Relaxed structures: amorphous SiO2/HfO2 with an oxide layer of 75% Ag and 25% Sm

Each slab has the added oxide between SiO2 below and HfO2 above. Learned potentials melted, quenched and relaxed it. DFT then relaxed only its middle, for up to 12 steps.

A slab (Ag6Hf24O102Si24Sm2), relaxed in r2SCAN:
158
Lattice="10.5 0 0 0 10.5 0 0 0 29" pbc="T T F"
O 8.537 1.519 5.428
O 7.318 6.586 5.53
O 7.627 9.33 5.464
O 8.149 4.062 5.703
O 9.685 7.836 5.66
O 0.241 3.421 5.771
O 1.026 5.926 5.934
Si 9.214 2.897 6.087
O 5.529 4.662 6.075
Si 8.112 7.9 6.094
Si 7.677 0.293 6.159
O 2.837 4.144 6.322
Si 7.079 5.138 6.264
Si 0.442 7.311 6.513
O 6.146 0.677 6.592
Si 1.261 4.443 6.572
O 1.574 8.473 6.779
Si 4.309 4.074 7.001
O 4.557 2.524 7.313
O 8.451 0.153 7.577
O 9.367 2.627 7.685
O 7.882 7.853 7.715
Si 5.653 1.527 7.912
O 7.405 5.312 7.856
O 10.353 6.924 7.964
O 3.285 7.091 8.076
O 0.984 4.418 8.192
Si 2.449 8.462 8.162
Si 8.473 1.536 8.445
O 4.376 4.827 8.435
O 7.002 2.208 8.515
O 3.362 9.729 8.51
Si 7.291 6.694 8.704
O 5.745 7.101 8.853
O 2.369 1.955 8.982
Si 4.351 6.326 9.011
O 4.964 0.899 9.188
Si 3.362 0.68 9.425
Si 1.459 3.355 9.377
Si 0.06 7.614 9.431
O 1.544 8.233 9.484
O 9.626 8.926 9.63
O 8.744 0.983 9.914
O 7.891 6.509 10.162
O 0.205 2.849 10.253
O 2.253 4.381 10.294
O 4.14 6.027 10.608
O 10.372 6.519 10.614
Si 9.566 10.238 10.571
Ag 6.648 2.731 10.844
O 0.514 0.375 10.912
O 3.393 0.703 11.059
Si 3.361 4.791 11.381
Si 8.941 6.232 11.37
Si 0.362 1.891 11.592
O 4.139 3.305 11.584
O 8.745 9.811 11.884
O 8.777 4.795 12.037
Si 3.342 1.956 12.119
O 1.776 2.333 12.291
O 9.705 1.886 12.639
O 8.79 7.311 12.553
O 2.832 5.295 12.798
O 7.013 3.025 12.935
Ag 1.7 7.089 12.905
Si 9.341 8.758 12.985
O 0.453 8.797 13.162
Si 7.805 4.389 13.346
O 3.89 1.587 13.595
O 6.832 5.642 13.579
Sm 8.163 1.464 14.184
O 8.864 9.319 14.403
Ag 5.022 5.358 14.537
O 1.982 0.085 14.61
Ag 2.221 3.813 14.58
O 8.683 3.97 14.66
O 6.582 10.47 14.672
Si 3.189 1.046 14.985
Ag 7.449 7.227 15.102
Hf 0.286 9.749 15.199
O 9.781 0.926 15.654
Ag 1.844 6.55 15.677
O 5.205 8.204 15.709
Si 5.684 9.748 15.702
O 4.297 0.146 15.794
O 0.155 7.896 15.931
O 3.491 5.159 15.96
O 2.969 2.112 16.174
Sm 9.184 4.374 16.838
O 7.968 2.374 17.184
O 8.256 6.508 17.227
O 5.939 9.922 17.373
O 0.644 10.01 17.352
O 0.165 2.727 17.521
O 5.712 6.147 17.524
O 5.261 2.794 17.581
O 0.298 5.976 17.607
O 8.604 9.596 17.567
Hf 9.473 1.027 17.665
Hf 4.345 4.643 17.681
Hf 9.686 7.819 17.733
Hf 4.631 7.923 17.693
Hf 4.287 0.985 17.781
O 3.382 9.469 18.134
O 3.241 6.66 18.27
O 2.69 4.217 18.72
Hf 6.875 2.692 18.945
O 8.037 4.394 18.898
O 2.732 1.245 18.97
Hf 7.096 6.154 19.025
Hf 1.646 9.907 19.027
Hf 1.347 2.763 19.076
Hf 1.539 5.988 19.09
Hf 7.2 9.674 19.085
O 8.08 0.99 19.29
O 5.513 0.94 19.443
O 8.251 7.876 19.396
O 0.644 7.994 19.353
O 5.667 8.058 19.412
O 0.253 0.935 19.515
O 5.553 4.511 19.525
O 0.327 4.429 19.669
O 1.498 2.708 21.186
O 6.745 2.713 21.166
O 1.496 6.213 21.189
O 6.743 6.217 21.168
O 1.497 9.715 21.188
O 6.742 9.724 21.164
O 4.216 2.715 21.37
O 9.47 2.71 21.374
O 4.213 6.217 21.366
O 9.47 6.214 21.376
O 4.214 9.716 21.368
O 9.47 9.713 21.372
Hf 5.333 0.966 21.648
Hf 5.332 4.467 21.649
Hf 5.331 7.968 21.647
Hf 0.088 0.962 21.669
Hf 0.085 4.462 21.671
Hf 0.086 7.964 21.671
Hf 2.752 2.713 22.768
Hf 7.993 2.711 22.755
Hf 2.752 6.214 22.769
Hf 7.993 6.215 22.755
Hf 2.752 9.714 22.769
Hf 7.993 9.715 22.753
O 1.457 0.966 23.146
O 6.701 0.971 23.125
O 1.455 4.464 23.145
O 6.7 4.468 23.122
O 1.456 7.966 23.146
O 6.701 7.973 23.118
O 3.901 0.963 23.186
O 9.143 0.961 23.187
O 3.899 4.466 23.184
O 9.139 4.461 23.186
O 3.9 7.964 23.185
O 9.14 7.965 23.188

A slab (Ag6Hf24O102Si24Sm2), relaxed in r2SCAN:
158
Lattice="10.5 0 0 0 10.5 0 0 0 29" pbc="T T F"
O 0.289 7.352 5.441
O 8.168 8.371 5.439
O 7.539 0.433 5.599
O 8.546 5.795 5.648
O 2.95 8.216 5.645
O 5.524 9.154 5.57
O 7.878 3.098 5.974
Si 9.219 7.242 5.973
Si 7.068 9.426 6.041
O 3.415 0.221 6.301
O 10.325 4.081 6.346
Si 4.06 9.236 6.3
O 9.895 1.526 6.368
Si 1.636 7.568 6.367
Si 8.265 1.59 6.476
O 1.94 2.366 6.494
Si 8.732 4.411 6.467
Si 0.412 2.685 6.91
O 2.099 6.208 7.14
Si 2.875 1.327 7.345
O 9.375 7.399 7.591
O 1.203 8.597 7.557
O 7.112 9.356 7.673
O 4.313 8.902 7.851
O 4.19 2.051 7.991
O 8.316 4.594 8.011
O 7.849 1.303 8.055
O 9.588 9.929 8.305
Si 10.303 8.498 8.354
O 1.874 0.763 8.535
O 0.317 2.795 8.539
O 5.764 4.244 8.54
O 3.12 4.274 8.565
Si 2.657 5.803 8.614
Si 8.041 10.284 8.64
Si 4.426 3.384 8.893
O 3.954 6.67 9.07
Si 7.273 4.417 9.223
Si 4.035 8.281 9.296
Si 0.909 1.647 9.538
O 1.536 6.075 9.75
O 10.487 8.127 9.922
O 7.833 3.13 10.031
O 2.566 8.593 9.961
O 7.825 10.017 10.205
O 9.976 1.313 10.306
O 7.323 5.656 10.267
O 5.119 8.885 10.305
Si 1.411 7.551 10.399
O 4.264 3.103 10.496
O 1.939 1.883 10.732
Si 8.897 2.388 10.958
Si 3.159 2.559 11.606
O 9.839 3.488 11.733
Si 6.842 5.853 11.828
O 5.636 6.96 11.787
Si 7.924 10.313 11.808
O 7.935 1.458 11.927
Si 5.355 8.546 11.901
O 1.541 7.422 12.015
O 2.083 3.668 12.349
O 6.595 9.545 12.379
O 6.443 4.437 12.46
O 3.882 8.899 12.589
O 1.405 9.94 12.636
O 9.293 9.952 12.631
O 3.846 1.72 12.736
Si 0.575 3.243 12.802
O 7.947 6.628 12.805
Si 2.303 8.633 12.868
Ag 10.133 6.266 13.005
O 0.266 1.714 13.305
Si 0.113 0.087 13.387
Ag 5.958 2.056 13.379
O 0.244 4.194 14.094
Ag 5.226 4.785 14.106
O 5.469 7.753 14.22
O 2.26 8.052 14.37
Hf 7.255 7.18 14.697
Ag 2.198 4.977 14.779
O 7.813 1.466 15.023
O 0.21 10.25 14.963
O 8.172 8.802 15.125
Sm 8.978 3.268 15.414
Hf 4.029 8.545 15.351
O 7.975 5.436 15.502
Ag 0.351 7.746 15.47
O 4.037 5.632 15.567
O 3.034 10.285 15.818
O 5.555 9.88 15.926
Hf 7.545 10.409 16.16
Hf 1.204 0.454 16.616
O 5.439 2.587 16.737
O 10.193 1.821 16.835
O 6.421 7.152 16.871
O 3.403 7.652 16.998
Hf 4.473 0.859 17.068
O 2.604 1.867 17.132
O 9.686 6.934 17.172
Ag 1.278 5.762 17.257
Hf 7.934 5.823 17.529
Hf 4.655 5.911 17.463
O 8.634 3.919 17.575
O 8.531 9.539 17.823
O 6.443 0.597 17.883
O 1.049 9.444 17.912
O 3.372 4.71 18.244
O 6.248 4.811 18.22
Hf 6.318 2.744 18.546
O 4.113 9.891 18.531
O 0.809 4.072 18.622
Hf 9.893 2.692 18.702
Hf 9.829 8.261 18.671
Sm 6.282 8.893 18.697
Hf 2.554 3.026 18.802
Hf 2.792 8.427 18.793
O 4.495 2.036 19.169
O 8.101 7.122 19.199
O 4.49 7.197 19.193
O 1.031 1.597 19.287
O 8.067 1.972 19.305
O 1.098 7.257 19.255
O 2.789 3.06 20.889
O 6.286 3.057 20.887
O 9.789 3.055 20.887
O 2.782 8.308 20.883
O 6.288 8.306 20.885
O 9.791 8.305 20.885
O 2.789 0.534 21.079
O 6.288 0.53 21.077
O 9.788 0.529 21.076
O 2.787 5.782 21.078
O 6.289 5.78 21.079
O 9.788 5.777 21.074
Hf 1.039 1.65 21.37
Hf 8.039 1.647 21.369
Hf 4.539 1.65 21.371
Hf 1.037 6.899 21.367
Hf 4.538 6.897 21.366
Hf 8.04 6.897 21.367
Hf 2.787 4.314 22.471
Hf 6.288 4.312 22.47
Hf 9.788 4.313 22.469
Hf 2.786 9.562 22.467
Hf 6.287 9.563 22.467
Hf 9.788 9.562 22.468
O 1.038 3.022 22.842
O 4.539 3.023 22.844
O 8.037 3.021 22.839
O 1.037 8.271 22.841
O 4.534 8.272 22.834
O 8.04 8.271 22.837
O 1.037 0.213 22.897
O 4.538 0.212 22.896
O 8.037 0.212 22.896
O 1.036 5.464 22.896
O 4.537 5.464 22.896
O 8.039 5.463 22.897

A slab (Ag6Hf24O102Si24Sm2), relaxed in r2SCAN:
158
Lattice="10.5 0 0 0 10.5 0 0 0 29" pbc="T T F"
O 8.62 4.161 5.318
O 5.714 4.137 5.51
O 0.747 5.16 5.476
O 2.702 7.331 5.603
O 5.277 7.773 5.79
O 3.892 2.138 5.938
O 7.341 6.293 5.927
Si 7.195 4.681 5.988
Si 10.064 4.243 6.137
O 3.81 9.864 6.115
O 3.202 4.806 6.226
Si 2.022 5.938 6.192
Si 4.367 3.67 6.36
Si 3.845 8.242 6.357
O 0.061 2.708 6.487
Si 6.628 7.547 6.643
O 7.486 8.92 6.576
O 9.301 0.423 6.756
Si 3.911 0.792 6.896
Si 8.727 9.537 7.407
O 7.202 4.192 7.526
O 9.757 8.275 7.489
Si 9.943 1.676 7.611
O 9.688 4.899 7.589
O 1.394 6.51 7.575
O 2.667 0.768 7.906
O 5.21 1.019 7.892
O 4.679 3.568 7.95
O 3.847 7.892 7.961
O 6.277 7.185 8.21
Si 0.535 7.675 8.296
Si 8.517 4.153 8.446
O 1.433 8.998 8.539
O 8.979 2.593 8.562
O 0.371 0.977 8.742
Si 1.675 0.043 8.943
Si 5.148 2.332 8.878
O 8.257 10.079 8.857
Si 4.896 7.31 9.068
O 2.421 3.868 9.471
O 4.172 5.943 9.534
O 0.006 7.098 9.696
O 8.222 4.959 9.754
Si 3.08 5.019 10.341
O 2.411 0.035 10.351
O 5.202 2.326 10.429
O 5.336 8.081 10.405
Si 8.497 10.243 10.473
Ag 0.905 3.083 10.726
O 10.036 9.924 10.883
O 8.115 1.241 11.005
O 1.962 5.97 11.075
Si 0.516 6.664 11.174
O 7.587 9.107 11.155
Si 8.299 5.262 11.337
Si 6.538 7.947 11.507
O 3.955 4.362 11.575
O 7.247 6.475 11.579
O 9.815 5.699 11.742
Si 2.712 0.299 11.911
Si 4.375 2.853 11.924
O 3.056 1.885 12.007
O 7.906 3.828 11.987
O 0.696 7.943 12.131
Si 8.547 2.295 12.217
O 10.152 2.453 12.303
Si 0.089 9.436 12.363
O 3.966 9.944 12.397
O 1.371 10.415 12.738
O 5.924 8.243 12.953
O 5.198 2.706 13.245
O 9.472 9.493 13.461
O 7.964 1.781 13.625
Si 4.77 9.218 13.632
Ag 10.423 3.751 14.008
O 3.805 8.222 14.424
O 5.603 10.323 14.445
Ag 7.646 3.709 14.735
Sm 8.005 10.425 14.835
Ag 1.115 1.175 14.945
Ag 5.002 6.477 14.907
Sm 4.968 1.916 15.351
O 10.241 5.15 15.484
Ag 2.299 7.342 15.606
O 6.261 5.009 15.693
O 3.149 0.688 15.826
O 9.806 0.537 16.033
O 6.718 1.078 16.462
O 8.279 6.534 17.328
O 4.478 3.534 17.387
Hf 10.043 5.25 17.351
O 1.507 6.355 17.37
O 1.265 8.992 17.419
O 8.329 3.941 17.511
O 4.827 8.986 17.515
Hf 3.031 10.16 17.505
O 1.238 3.847 17.61
Hf 6.67 5.308 17.582
O 4.687 6.167 17.651
O 8.224 9.411 17.651
Hf 10.213 10.344 17.792
Hf 3.006 5.049 17.976
Hf 6.332 10.38 18.012
O 1.593 0.894 18.295
O 4.433 0.87 18.35
O 9.733 1.486 18.862
Hf 8.321 7.798 19.006
Hf 1.045 2.614 19.122
Hf 4.898 2.623 19.104
Hf 8.251 2.788 19.131
O 10.067 6.644 19.064
Hf 1.302 7.695 19.082
Hf 4.756 7.657 19.108
O 6.71 1.461 19.221
O 6.589 6.693 19.195
O 6.46 3.996 19.442
O 3.004 3.616 19.549
O 2.965 6.438 19.468
O 3.01 9.044 19.491
O 9.979 3.911 19.613
O 6.47 9.12 19.629
O 10.077 9.127 19.553
O 1.253 2.705 21.223
O 4.752 2.71 21.221
O 8.26 2.705 21.223
O 1.256 7.954 21.231
O 4.755 7.959 21.228
O 8.264 7.954 21.232
O 1.255 5.233 21.424
O 4.756 5.237 21.416
O 8.257 5.234 21.42
O 1.252 10.482 21.426
O 4.754 10.484 21.42
O 8.256 10.481 21.425
Hf 3.006 4.122 21.704
Hf 6.505 4.123 21.704
Hf 10.006 4.12 21.709
Hf 3.002 9.371 21.713
Hf 6.504 9.372 21.712
Hf 10.006 9.369 21.717
Hf 1.253 1.46 22.811
Hf 4.753 1.46 22.805
Hf 8.254 1.457 22.809
Hf 1.256 6.705 22.815
Hf 4.757 6.707 22.81
Hf 8.259 6.704 22.814
O 3.004 0.314 23.235
O 6.502 0.314 23.233
O 10.002 0.312 23.239
O 3.003 2.755 23.179
O 6.502 2.754 23.175
O 10.004 2.753 23.184
O 3.009 5.56 23.232
O 6.506 5.561 23.231
O 10.005 5.559 23.236
O 3.004 8.003 23.187
O 6.507 8.002 23.184
O 10.009 8.001 23.193

A slab (Ag6Hf24O102Si24Sm2), relaxed in r2SCAN:
158
Lattice="10.5 0 0 0 10.5 0 0 0 29" pbc="T T F"
O 6.755 5.609 5.495
O 3.919 6.022 5.485
O 9.316 6.219 5.503
O 10.026 8.776 5.502
O 8.464 3.611 5.67
O 1.366 6.71 5.668
O 8.96 0.891 5.884
Si 8.218 5.173 6.069
Si 10.4 7.28 6.069
O 2.693 2.35 6.182
O 5.055 3.831 6.236
Si 5.292 5.45 6.169
O 0.951 0.298 6.349
Si 9.948 10.167 6.352
Si 2.692 6.386 6.519
Si 8.991 2.382 6.588
O 4.995 1.237 6.877
Si 1.38 1.749 6.947
Si 4.161 2.634 6.854
O 0.071 2.704 6.861
O 3.12 7.67 7.413
O 5.401 6.365 7.535
O 5.299 9.043 7.488
O 2.547 5.173 7.613
O 8.339 5.241 7.688
O 10.437 7.407 7.7
O 9.418 9.768 7.85
O 8.08 2.36 7.942
Si 5.199 0.071 8.003
Si 4.609 7.704 8.071
O 3.86 3.095 8.376
O 1.715 1.569 8.511
O 6.625 0.3 8.71
Si 9.597 8.398 8.7
Si 3.162 4.442 8.94
O 3.906 0.121 8.981
O 8.208 7.57 8.969
Si 8.342 5.941 9.128
Si 7.423 1.611 9.262
Si 2.538 0.696 9.603
O 4.275 5.357 9.654
O 4.607 7.883 9.666
O 6.367 2.669 9.929
O 6.977 5.566 9.915
O 2.15 4 10.121
O 9.59 5.512 10.069
O 1.744 9.881 10.08
O 10.228 8.434 10.176
O 8.414 1.136 10.48
Si 4.225 6.644 10.61
O 2.671 1.549 10.954
O 2.717 6.751 11.116
Si 0.664 9.344 11.129
Si 5.844 2.958 11.44
Si 2.705 3.109 11.398
O 4.313 3.404 11.529
Si 6.767 5.834 11.486
Si 9.495 5.579 11.693
O 5.364 6.584 11.777
O 10.244 10.432 11.848
Si 8.811 0.695 12.02
O 6.607 4.333 12.109
O 8.137 6.493 12.068
O 0.363 6.162 12.337
O 9.279 4.2 12.437
Si 1.805 6.932 12.425
O 1.346 8.509 12.36
O 6.402 1.931 12.497
O 1.992 3.456 12.752
O 7.756 10.233 12.832
O 9.187 1.805 13.137
Hf 7.711 3.204 13.68
O 2.594 6.37 13.698
Ag 4.249 4.867 14.114
Sm 0.475 4.247 14.191
Si 7.163 0.033 14.344
Ag 0.18 0.745 14.609
O 5.658 10.008 14.656
Ag 9.758 8.361 14.825
O 6.018 3.784 14.875
O 8.84 4.029 15.015
Ag 3.582 10.29 15.027
O 7.275 1.555 15.061
Ag 2.14 7.902 15.16
O 8.044 9.614 15.381
O 0.463 6.142 15.546
Ag 8.358 6.057 15.606
O 1.125 2.699 15.704
O 1.576 9.884 15.834
Hf 6.322 2.818 16.594
Sm 6.257 9.392 16.849
O 5.199 1.114 17.206
O 7.403 7.388 17.182
O 7.301 4.505 17.328
O 4.784 7.653 17.317
O 4.836 4.262 17.351
O 9.994 7.95 17.379
O 9.971 4.304 17.47
Hf 0.578 6.09 17.503
O 10.441 0.823 17.583
Hf 0.836 2.761 17.58
Hf 0.891 9.454 17.672
Hf 6.039 6.005 17.844
O 1.939 4.66 18.018
O 1.929 7.523 18.088
O 7.74 2.264 18.229
O 2.593 2.259 18.499
O 7.746 9.692 18.598
O 2.634 9.885 18.577
Hf 4.056 0.876 18.85
Hf 8.919 0.801 18.937
Hf 3.623 4.092 18.901
Hf 8.607 4.238 18.89
Hf 8.622 7.819 18.882
Hf 3.658 8.028 18.91
O 7.383 6.065 19.34
O 9.961 6.107 19.318
O 10.03 2.632 19.44
O 4.546 6.047 19.359
O 10.162 9.51 19.441
O 4.986 9.568 19.378
O 4.937 2.604 19.495
O 8.896 0.829 21.048
O 8.899 4.33 21.05
O 3.646 0.824 21.051
O 3.65 4.324 21.051
O 3.652 7.829 21.054
O 8.903 7.822 21.051
O 0.921 0.823 21.244
O 6.17 0.825 21.247
O 0.925 4.324 21.246
O 6.175 4.325 21.245
O 0.93 7.823 21.245
O 6.177 7.822 21.247
Hf 5.056 2.575 21.535
Hf 10.307 2.574 21.532
Hf 5.06 6.074 21.535
Hf 10.309 6.075 21.535
Hf 5.058 9.573 21.536
Hf 10.309 9.572 21.531
Hf 2.392 0.822 22.633
Hf 7.641 0.824 22.633
Hf 2.392 4.322 22.635
Hf 7.644 4.324 22.634
Hf 2.396 7.823 22.636
Hf 7.646 7.823 22.635
O 3.683 2.573 23.003
O 8.934 2.576 23.001
O 3.687 6.071 23.004
O 8.938 6.074 23.006
O 3.687 9.575 23.008
O 8.936 9.576 22.999
O 1.243 2.571 23.061
O 6.494 2.576 23.062
O 1.246 6.074 23.064
O 6.497 6.074 23.064
O 1.245 9.572 23.06
O 6.496 9.572 23.061

A slab (Ag6Hf24O102Si24Sm2), relaxed in r2SCAN:
158
Lattice="10.5 0 0 0 10.5 0 0 0 29" pbc="T T F"
O 10.09 9.16 5.449
O 9.346 1.275 5.533
O 10.116 6.56 5.519
O 9.196 4.045 5.665
O 2.081 8.043 5.758
Si 0.441 7.893 6.03
O 7.469 5.895 6.199
Si 9.2 10.285 6.225
Si 9.087 5.543 6.31
O 4.703 9.292 6.349
O 7.614 9.796 6.321
O 5.853 1.203 6.515
Si 9.341 2.633 6.454
O 4.55 5.86 6.506
Si 3.198 8.731 6.831
Si 6.062 10.117 6.86
O 5.995 3.833 6.976
Si 6.083 5.442 6.972
O 8.076 2.392 7.434
O 0.166 2.857 7.356
O 2.293 9.936 7.425
Si 6.465 2.39 7.458
O 10.027 10.475 7.63
Si 3.392 6.002 7.707
O 0.282 7.858 7.672
O 1.754 5.787 7.773
O 9.614 5.577 7.887
O 3.493 7.612 7.983
Si 1.002 10.329 8.325
O 6.267 6.156 8.415
Si 0.398 6.431 8.482
O 6.15 9.936 8.477
O 3.85 4.76 8.677
O 1.461 1.271 8.906
Si 0.568 2.601 8.898
O 6.029 2.026 8.976
O 1.507 3.763 9.525
O 0.825 9.409 9.629
Si 6.304 0.573 9.685
O 9.74 2.407 9.785
Si 3.114 3.765 9.781
O 3.578 2.212 9.95
Si 6.746 6.244 9.975
O 0.454 6.651 10.041
O 8.164 5.574 10.226
O 7.769 0.661 10.406
O 6.699 7.73 10.73
O 5.107 0.327 10.776
O 5.675 5.395 10.873
Si 9.052 1.536 10.996
Si 3.713 1.099 11.135
Si 0.922 9.944 11.138
O 2.43 0.076 11.288
O 3.418 4.28 11.276
O 10.233 0.481 11.499
O 2.63 6.893 11.454
Si 0.986 7.012 11.526
Si 4.852 4.581 11.968
O 0.729 8.572 12.012
O 8.705 2.608 12.121
Sm 8.722 4.839 12.132
Si 6.505 7.852 12.36
O 0.182 5.996 12.48
O 3.75 1.748 12.641
O 4.873 7.947 12.611
O 5.71 3.447 12.679
Si 3.604 6.97 12.747
O 7.327 6.603 13.05
O 7.03 9.21 13.113
O 4.31 5.548 13.189
Ag 2.072 1.107 13.762
O 2.598 7.219 13.972
Hf 4.958 2.374 14.254
Ag 1.371 5.455 14.447
O 5.682 0.585 14.529
Si 6.878 10 14.539
Ag 8.597 7.333 14.696
O 8.256 0.297 14.848
O 0.762 10.448 14.803
Ag 7.988 4.433 15.115
O 10.169 4.502 15.289
O 6.114 3.563 15.354
Sm 1.554 8.465 15.435
O 3.419 2.691 15.646
Ag 4.384 6.025 15.569
O 6.68 8.915 15.775
Hf 9.804 0.278 16.009
O 9.838 8.482 16.108
O 3.531 8.135 16.336
O 10.148 2.185 16.599
Si 10.214 3.796 16.745
Ag 6.41 2.812 17.263
Hf 3.022 3.303 17.438
O 1.184 4.245 17.508
O 4.399 4.694 17.472
O 8.957 4.439 17.577
O 0.876 10.068 17.579
O 8.469 10.086 17.73
O 1.386 7.412 17.82
Hf 6.7 8.743 17.751
O 4.916 9.88 17.838
O 8.117 7.33 18.195
Hf 3.438 8.29 18.229
Hf 10.041 8.35 18.152
O 5.319 7.318 18.384
O 3.085 1.649 18.652
O 6.576 1.732 19.069
Hf 8.555 5.519 19.22
Hf 1.222 0.572 19.257
Hf 4.859 0.625 19.299
O 10.099 1.67 19.315
Hf 4.77 5.547 19.253
Hf 1.329 5.713 19.259
Hf 8.356 0.733 19.378
O 3.116 6.775 19.546
O 10.15 6.844 19.516
O 3.056 4.285 19.664
O 6.646 4.77 19.662
O 6.681 9.72 19.721
O 3.062 9.765 19.717
O 10.204 4.436 19.833
O 10.128 9.641 19.784
O 1.368 0.336 21.386
O 4.879 0.331 21.391
O 8.379 0.335 21.388
O 1.363 5.584 21.383
O 4.879 5.58 21.385
O 8.367 5.586 21.386
O 1.368 3.06 21.577
O 4.871 3.054 21.575
O 8.369 3.059 21.579
O 1.374 8.31 21.573
O 4.876 8.307 21.578
O 8.375 8.309 21.583
Hf 3.12 4.173 21.864
Hf 6.62 4.177 21.869
Hf 10.117 4.178 21.867
Hf 3.124 9.426 21.87
Hf 6.627 9.426 21.872
Hf 10.124 9.43 21.87
Hf 1.369 1.593 22.968
Hf 4.872 1.593 22.97
Hf 8.371 1.593 22.97
Hf 1.37 6.843 22.963
Hf 4.873 6.84 22.967
Hf 8.373 6.84 22.971
O 3.121 0.301 23.337
O 6.628 0.302 23.341
O 10.124 0.302 23.344
O 3.121 5.551 23.329
O 6.622 5.551 23.343
O 10.118 5.552 23.339
O 3.12 2.742 23.395
O 6.617 2.744 23.398
O 10.119 2.744 23.397
O 3.121 7.99 23.395
O 6.621 7.992 23.4
O 10.127 7.993 23.397

A slab (Ag6Hf24O102Si24Sm2), relaxed in r2SCAN:
158
Lattice="10.5 0 0 0 10.5 0 0 0 29" pbc="T T F"
O 8.869 8.301 5.346
O 10.175 5.834 5.467
O 0.759 0.532 5.604
O 0.396 3.266 5.649
O 6.502 7.397 5.593
O 6.655 10.052 5.596
O 6.299 2.237 5.732
O 8.28 4 5.747
O 0.887 8.255 5.908
Si 10.03 7.358 6.034
Si 7.415 8.677 5.99
Si 9.808 4.388 6.142
O 5.803 4.938 6.145
Si 6.811 3.659 6.339
Si 0.844 1.93 6.454
Si 6.358 0.833 6.577
Si 0.954 9.727 6.589
Si 6.037 6.415 6.788
O 2.39 1.992 7.017
O 4.859 0.7 7.293
O 2.43 9.941 7.257
O 4.779 7.23 7.43
O 7.738 0.859 7.476
O 9.678 7.114 7.597
O 7.6 8.695 7.633
O 10.159 9.803 7.611
Si 3.263 0.778 7.728
O 10.222 1.77 7.654
O 9.866 4.404 7.756
O 6.827 3.411 7.936
O 7.197 6.24 7.947
Si 9.21 0.554 8.123
Si 8.287 7.394 8.365
O 2.878 5.903 8.498
O 4.265 3.652 8.755
Si 3.914 7.117 8.773
O 1.633 3.718 9.013
Si 5.826 3.389 9.182
Si 0.091 4.207 9.167
O 3.083 0.924 9.341
Si 2.995 4.497 9.283
O 3.045 8.341 9.382
O 8.904 0.402 9.685
O 5.847 1.932 9.861
O 0.087 5.601 9.942
O 8.668 7.353 9.925
O 4.891 6.681 10.008
O 9.949 3.083 10.142
O 6.395 4.424 10.295
Si 10.014 6.89 10.742
O 0.768 7.906 10.747
Si 2.305 8.338 10.848
Si 2.781 0.84 10.928
O 3.253 4.826 10.874
Si 8.56 0.184 11.274
Si 4.159 6.108 11.348
Si 5.742 1.551 11.429
O 1.58 1.877 11.389
O 2.329 9.855 11.39
Si 0.033 2.451 11.516
O 6.976 0.549 11.668
O 4.204 1.065 11.718
O 8.939 9.229 11.726
O 3.167 7.316 11.839
Si 6.389 4.395 11.913
O 9.492 1.341 12.011
O 9.742 6.321 12.244
O 5.847 2.918 12.345
O 5.301 5.556 12.384
O 7.859 4.57 12.508
O 10.466 3.704 12.617
Si 9.37 4.932 12.992
Ag 9.11 9.239 13.746
Ag 4.329 3.38 14.399
Ag 1.23 3.14 14.456
O 9.416 5.031 14.585
O 6.983 6.985 15.346
O 5.576 1.707 15.427
O 3.049 4.93 15.488
O 9.171 9.438 15.734
Sm 3.879 0.358 15.869
O 2.397 2.176 15.944
O 6.205 4.512 15.85
Hf 8.076 5.46 16.047
Sm 4.837 6.38 16.073
Ag 1.664 6.767 16.169
O 5.708 9.236 16.447
O 2.737 8.756 16.502
Ag 9.827 0.911 16.6
Hf 7.758 8.483 16.558
Hf 6.327 2.711 16.967
Hf 2.724 3.758 17.239
O 8.793 6.857 17.21
O 7.698 1.27 17.353
O 7.936 4.11 17.581
O 1.077 4.834 17.729
O 4.467 2.598 17.774
O 4.019 5.23 17.852
O 0.963 0.284 17.951
O 3.986 0.052 18.069
O 5.824 7.118 18.121
Hf 5.46 9.1 18.432
Hf 2.156 9.191 18.365
O 7.556 9.294 18.467
O 0.873 7.74 18.79
O 2.312 2.578 19.135
O 3.779 8.138 19.236
Hf 7.839 0.771 19.307
O 6.524 2.477 19.306
Hf 0.811 5.899 19.377
Hf 4.064 1.501 19.493
O 9.302 2.44 19.463
Hf 7.882 3.982 19.539
Hf 4.497 6.215 19.485
Hf 0.616 1.399 19.554
Ag 8.616 7.628 19.711
O 5.878 0.041 19.945
O 2.477 0.133 20.047
O 6.156 5.131 20.047
O 9.506 5.209 20.016
O 9.61 10.474 20.038
O 2.616 5.424 20.066
O 0.803 1.291 21.661
O 4.306 1.286 21.66
O 7.811 1.29 21.664
O 0.806 6.542 21.673
O 4.308 6.537 21.669
O 7.814 6.539 21.668
O 0.81 4.014 21.868
O 4.306 4.01 21.858
O 7.811 4.013 21.863
O 0.81 9.261 21.86
O 4.311 9.259 21.855
O 7.814 9.262 21.858
Hf 6.059 5.127 22.149
Hf 2.561 10.376 22.14
Hf 6.062 10.377 22.143
Hf 9.562 10.381 22.146
Hf 2.559 5.128 22.156
Hf 9.56 5.13 22.157
Hf 4.307 2.539 23.246
Hf 0.808 2.539 23.25
Hf 7.809 2.541 23.25
Hf 0.811 7.795 23.255
Hf 4.312 7.793 23.25
Hf 7.813 7.793 23.251
O 2.556 1.246 23.611
O 6.058 1.246 23.616
O 9.558 1.248 23.621
O 2.561 6.5 23.627
O 6.064 6.497 23.621
O 9.56 6.5 23.631
O 2.56 3.687 23.683
O 6.055 3.687 23.673
O 9.558 3.69 23.683
O 2.564 8.942 23.674
O 6.062 8.939 23.672
O 9.562 8.944 23.678
